Relaxed structures: Pnma Ca3AsN(100) on Pm-3m TlCl(110)

1 cell of Ca3AsN(100) on 3 of TlCl(110), with [001] along [1-11]; the film is strained by −1.8% and −2.1% in the plane and +1.2% along its normal. The learned potential PET-MAD placed the film on the substrate, for up to three pairs of terminations. DFT then relaxed up to 6 Å on each side of the interface, with the rest of the substrate held and the rest of the film rigid, and the same atoms of each slab alone.

The interface (14 As, 42 Ca, 21 Cl, 14 N and 21 Tl atoms), relaxed in r2SCAN+rVV10:
112
Lattice="3.7962 5.3686 0 -7.5924 5.3686 0 0 0 56" pbc="T T F"
Cl -1.908 2.689 7.346
Cl 1.888 2.689 7.346
Tl -3.807 5.366 7.278
Tl -0.011 5.367 7.278
Tl 3.785 5.366 7.278
Cl -1.908 8.058 7.346
Cl -5.696 5.369 9.905
Cl -1.9 5.369 9.905
Cl 1.896 5.369 9.905
Tl -3.793 2.684 9.961
Tl 0.003 2.684 9.961
Tl -3.793 8.053 9.961
Tl 0 0 12.712
Cl -1.898 2.684 12.712
Cl 1.898 2.684 12.712
Tl -3.796 5.369 12.712
Tl 0 5.369 12.712
Cl -1.898 8.053 12.712
Tl -3.796 2.684 15.396
Tl 0 2.684 15.396
Cl -5.694 5.369 15.396
Cl -1.898 5.369 15.396
Cl 1.898 5.369 15.396
Tl -3.796 8.053 15.396
Tl 0 0 18.08
Cl -1.898 2.684 18.08
Cl 1.898 2.684 18.08
Tl -3.796 5.369 18.08
Tl 0 5.369 18.08
Cl -1.898 8.053 18.08
Tl -3.73 2.657 20.699
Cl 1.815 5.392 20.717
Cl -5.678 5.378 20.754
Tl -3.746 8.21 20.767
Tl -0.012 2.492 20.857
Cl -1.902 5.452 20.928
Cl -5.558 8.227 23.271
Cl -2.011 2.768 23.44
Tl -4.216 5.3 23.406
Tl -0.045 5.27 23.432
Cl -1.838 7.815 24.081
Tl -3.675 10.281 25.362
Ca -5.892 7.485 25.778
Ca -3.254 2.73 25.881
Ca -2.591 7.447 26.75
N -4.56 8.935 26.996
N -0.536 6.554 27.216
As -4.515 5.099 27.299
Ca 1.264 5.178 27.413
As -0.661 2.28 27.466
Ca -1.664 4.886 28.628
Ca -5.419 7.726 28.888
Ca -3.359 10.303 28.896
Ca -0.003 7.734 29.121
Ca -0.775 2.217 30.541
As 1.245 5.046 30.49
N -2.559 3.76 30.577
Ca -4.323 5.238 30.639
N -6.324 6.401 30.573
As -2.592 7.803 30.676
Ca -1.363 5.134 32.065
Ca -5.426 8.005 32.067
Ca -3.528 2.638 32.452
Ca -7.058 5.135 32.455
As -0.649 2.401 33.849
Ca -2.686 7.57 33.916
Ca 1.37 5.255 33.985
N -0.657 6.414 33.952
N -4.452 9.098 33.953
As -4.462 5.058 34.051
Ca -1.584 4.824 35.451
Ca -5.647 7.695 35.451
Ca 0.047 7.696 35.837
Ca -3.484 10.191 35.84
As 1.23 5.057 37.234
N -2.555 3.731 37.336
Ca -4.325 5.255 37.303
N -6.352 6.415 37.337
Ca -0.789 2.202 37.37
As -2.549 7.769 37.437
Ca -1.363 5.134 38.836
Ca -5.426 8.005 38.838
Ca -3.528 2.638 39.223
Ca -7.058 5.135 39.226
As -0.649 2.401 40.62
N -0.657 6.414 40.723
Ca -2.686 7.57 40.687
N -4.452 9.098 40.724
As -4.462 5.058 40.822
Ca 1.37 5.255 40.756
Ca -1.584 4.824 42.223
Ca -5.647 7.695 42.223
Ca 0.047 7.696 42.609
Ca -3.484 10.191 42.611
As 1.251 5.026 44.035
Ca -0.768 2.249 44.123
N -2.58 3.699 44.074
Ca -4.334 5.245 44.084
N -6.352 6.427 44.062
As -2.552 7.756 44.173
Ca -1.431 5.152 45.531
Ca -3.432 10.352 45.685
Ca -5.481 7.82 45.844
Ca -3.541 2.544 46.036
As -0.656 2.408 47.234
As -4.453 5.153 47.251
N -0.819 6.204 47.524
Ca 1.281 5.145 47.578
Ca -2.657 7.69 47.583
N -4.273 9.382 47.587
Ca -1.911 4.632 48.64
Ca -6.954 5.573 48.703

The strained slab of Pnma Ca3AsN(100) alone (14 As, 42 Ca and 14 N atoms), relaxed in r2SCAN+rVV10:
70
Lattice="3.7962 5.3686 0 -7.5924 5.3686 0 0 0 35.84" pbc="T T F"
Ca -5.793 7.235 6.546
Ca -3.204 2.858 6.618
N -4.661 8.808 7.65
Ca 1.316 5.134 7.68
N -0.511 6.634 7.721
Ca -2.614 7.688 7.685
As -0.68 2.314 7.987
As -4.477 5.061 8.01
Ca -1.598 4.917 9.227
Ca -3.452 10.389 9.425
Ca -5.485 7.84 9.559
Ca 0.105 7.669 9.721
As 1.221 5.065 11.056
Ca -4.363 5.209 11.136
Ca -0.789 2.223 11.182
N -2.551 3.76 11.164
N -6.368 6.404 11.174
As -2.589 7.801 11.194
Ca -1.378 5.138 12.65
Ca -5.44 8.008 12.652
Ca -3.542 2.642 13.037
Ca -7.072 5.139 13.04
As -0.664 2.404 14.434
N -0.671 6.418 14.537
Ca -2.701 7.574 14.501
N -4.467 9.101 14.537
As -4.476 5.062 14.636
Ca 1.356 5.259 14.569
Ca -1.598 4.828 16.036
Ca -5.661 7.699 16.036
Ca 0.032 7.699 16.422
Ca -3.499 10.195 16.425
As 1.215 5.061 17.819
N -2.57 3.734 17.921
Ca -4.34 5.258 17.887
N -6.366 6.418 17.922
Ca -0.803 2.205 17.955
As -2.563 7.772 18.022
Ca -1.378 5.138 19.421
Ca -5.44 8.008 19.423
Ca -3.542 2.642 19.808
Ca -7.072 5.139 19.811
As -0.664 2.404 21.205
Ca 1.356 5.259 21.341
N -0.671 6.418 21.308
Ca -2.701 7.574 21.272
N -4.467 9.101 21.309
As -4.476 5.062 21.407
Ca -1.598 4.828 22.808
Ca -5.661 7.699 22.808
Ca 0.032 7.699 23.193
Ca -3.499 10.195 23.196
As 1.237 5.029 24.619
N -6.366 6.431 24.647
Ca -0.783 2.252 24.707
N -2.594 3.703 24.658
Ca -4.349 5.249 24.668
As -2.566 7.76 24.758
Ca -1.446 5.156 26.115
Ca -3.447 10.356 26.27
Ca -5.496 7.824 26.429
Ca -3.555 2.547 26.621
As -0.67 2.411 27.819
As -4.467 5.157 27.836
N -0.833 6.208 28.109
Ca 1.266 5.149 28.163
Ca -2.671 7.694 28.168
N -4.287 9.386 28.171
Ca -1.926 4.636 29.225
Ca -6.968 5.577 29.288
